Relaxed structures from a DFT study of CH3C(N)NCH(CH)CH2 adsorbed on Al/Co-terminated CoAl(110)

They can include metastable forms and reference structures, such as a clean host or a free molecule. Learned potentials proposed many of the starting structures, and made any amorphous part.

A slab (Al32C5Co32H7N2), relaxed in rev-vdW-DF2 with the first 32 atoms held:
78
Lattice="9.8332 0 0 -3.2777 9.2708 0 0 0 22.5" pbc="T T F"
Al 0 0 6
Co 2.458 0 6
Al 4.917 0 6
Co 7.375 0 6
Co -0.819 2.318 6
Al 1.639 2.318 6
Co 4.097 2.318 6
Al 6.555 2.318 6
Al -1.639 4.635 6
Co 0.819 4.635 6
Al 3.278 4.635 6
Co 5.736 4.635 6
Co -2.458 6.953 6
Al 0 6.953 6
Co 2.458 6.953 6
Al 4.917 6.953 6
Co 0.819 1.159 8.007
Al 3.278 1.159 8.007
Co 5.736 1.159 8.007
Al 8.194 1.159 8.007
Al 0 3.477 8.007
Co 2.458 3.477 8.007
Al 4.917 3.477 8.007
Co 7.375 3.477 8.007
Co -0.819 5.794 8.007
Al 1.639 5.794 8.007
Co 4.097 5.794 8.007
Al 6.555 5.794 8.007
Al -1.639 8.112 8.007
Co 0.819 8.112 8.007
Al 3.278 8.112 8.007
Co 5.736 8.112 8.007
Al 0.012 0.008 9.995
Al 4.915 0 10.007
Co 7.402 0.017 10.049
Al 1.645 2.309 10.011
Co 4.094 2.32 9.994
Al 6.551 2.335 10.038
Co 8.993 2.307 10.04
Al -1.622 4.632 9.985
Co 0.826 4.641 9.999
Al 3.281 4.64 10.038
Co 5.722 4.627 9.951
Al 0.001 6.947 10.031
Co 2.467 6.936 10.017
Co -2.46 6.974 10.008
Al 4.892 6.966 10.009
Co -0.822 9.261 10.015
Co 5.676 1.163 11.947
Co 2.486 3.452 11.943
Al 6.46 5.775 11.861
Co 0.835 8.107 11.947
Co 0.858 1.041 11.987
Al 0.08 3.42 12.044
Co 7.443 3.633 12.01
Co -0.825 5.7 11.999
Co 4.121 5.845 12.042
Co 5.733 8.158 12
Al 3.26 1.126 12.149
Al 4.939 3.475 12.074
Al 1.637 5.78 12.133
Al 3.243 8.151 12.084
Al 8.027 1.341 12.233
Al -1.544 7.996 12.271
N 9.383 0.491 13.239
C 7.708 5.251 13.402
N 6.848 7.598 13.62
C 5.19 5.679 13.875
C 5.972 8.618 13.97
C 6.643 6.197 14.12
H 8.176 4.657 14.192
H 5.165 4.669 14.32
H 4.448 6.281 14.417
H 4.125 9.01 15.002
H 6.876 6.188 15.2
C 5.139 8.642 15.219
H 5.079 7.671 15.721
H 8.887 0.09 15.91

A slab (Al32C5Co32H7N2), relaxed in rev-vdW-DF2 with the first 32 atoms held:
78
Lattice="9.8332 0 0 -3.2777 9.2708 0 0 0 22.5" pbc="T T F"
Al 0 0 6
Co 2.458 0 6
Al 4.917 0 6
Co 7.375 0 6
Co -0.819 2.318 6
Al 1.639 2.318 6
Co 4.097 2.318 6
Al 6.555 2.318 6
Al -1.639 4.635 6
Co 0.819 4.635 6
Al 3.278 4.635 6
Co 5.736 4.635 6
Co -2.458 6.953 6
Al 0 6.953 6
Co 2.458 6.953 6
Al 4.917 6.953 6
Co 0.819 1.159 8.007
Al 3.278 1.159 8.007
Co 5.736 1.159 8.007
Al 8.194 1.159 8.007
Al 0 3.477 8.007
Co 2.458 3.477 8.007
Al 4.917 3.477 8.007
Co 7.375 3.477 8.007
Co -0.819 5.794 8.007
Al 1.639 5.794 8.007
Co 4.097 5.794 8.007
Al 6.555 5.794 8.007
Al -1.639 8.112 8.007
Co 0.819 8.112 8.007
Al 3.278 8.112 8.007
Co 5.736 8.112 8.007
Al 0.003 0.009 10.021
Al 4.913 0.012 10.008
Co -0.807 2.317 9.999
Al 1.652 2.316 10.018
Co 4.099 2.325 10.002
Al 6.572 2.308 10.016
Co 0.816 4.617 9.988
Al 3.294 4.637 10.035
Co 5.726 4.639 10.013
Al 8.188 4.629 9.985
Al 4.92 6.941 10.023
Co -2.451 6.968 10.016
Al -0.008 6.959 9.983
Co 2.454 6.956 10.033
Co -0.828 9.262 10.021
Co 4.103 9.259 9.999
Co 5.763 1.126 11.938
Co 0.858 1.182 11.948
Co 7.436 3.487 11.929
Co -0.8 5.819 11.929
Co 5.765 8.091 11.925
Al 1.624 5.686 11.991
Co 0.817 8.082 11.963
Al 3.312 1.162 12.115
Al 8.22 1.152 12.126
Al 5.023 3.437 12.097
Al 0.045 3.471 12.136
Co 2.576 3.506 12.059
Al 6.599 5.778 12.086
Al 3.299 8.09 12.091
Co 4.158 5.775 12.152
Al -1.71 8.192 12.316
N -0.427 7.187 13.277
C 3.301 4.463 13.58
N 1.461 6.019 13.854
C 3.8 6.72 13.985
C 0.635 7.043 14.127
H 3.444 7.747 14.239
H 3.986 3.909 14.255
C 2.752 5.668 14.405
H 4.75 6.605 14.523
H 0.149 8.771 15.303
C 0.687 7.822 15.408
H 2.705 5.476 15.496
H 1.719 8.018 15.729
H 0.194 7.231 16.199
